Relaxed structures from a DFT study of gaseous c-C3H6; name: cyclopropane

They can include metastable forms and fragments. An ion may have rearranged or come apart. Learned potentials proposed many of the starting structures.

The neutral form of the molecule with SMILES C1CC1 (3 C and 6 H atoms, singlet), relaxed in ωB97X-D3(BJ):
9
pbc="F F F"
C -0.166 0.849 0.053
C -0.648 -0.573 0.057
C 0.814 -0.276 -0.11
H -0.168 1.389 0.992
H -0.389 1.459 -0.815
H -0.976 -0.996 0.999
H -1.197 -0.926 -0.808
H 1.476 -0.498 0.719
H 1.255 -0.428 -1.088

The cation of the molecule with SMILES C1CC1 (3 C and 6 H atoms, charge +1, doublet), relaxed in ωB97X-D3(BJ):
9
pbc="F F F"
C -0.164 0.814 0.056
C -0.827 -0.505 0.088
C 0.955 -0.131 -0.132
H -0.154 1.329 1.015
H -0.397 1.407 -0.826
H -0.979 -1.029 1.025
H -1.222 -0.951 -0.819
H 1.516 -0.506 0.718
H 1.272 -0.428 -1.126

The neutral form of the molecule with SMILES [CH]1CC1 (3 C and 5 H atoms, doublet), relaxed in ωB97X-D3(BJ):
8
pbc="F F F"
C 0.091 0.908 -0.378
C 0.713 -0.382 -0.072
C -0.791 -0.166 0.084
H 0.273 1.904 -0.001
H 1.33 -0.471 0.819
H 1.027 -1.02 -0.894
H -1.216 -0.105 1.082
H -1.428 -0.669 -0.639

The anion of the molecule with SMILES [CH]1CC1 (3 C and 5 H atoms, charge -1, singlet), relaxed in ωB97X-D3(BJ):
8
pbc="F F F"
C 0.092 0.97 -0.565
C 0.703 -0.348 -0.107
C -0.781 -0.122 0.039
H 0.284 1.739 0.2
H 1.264 -0.436 0.831
H 1.058 -1.059 -0.858
H -1.153 -0.069 1.07
H -1.466 -0.675 -0.61
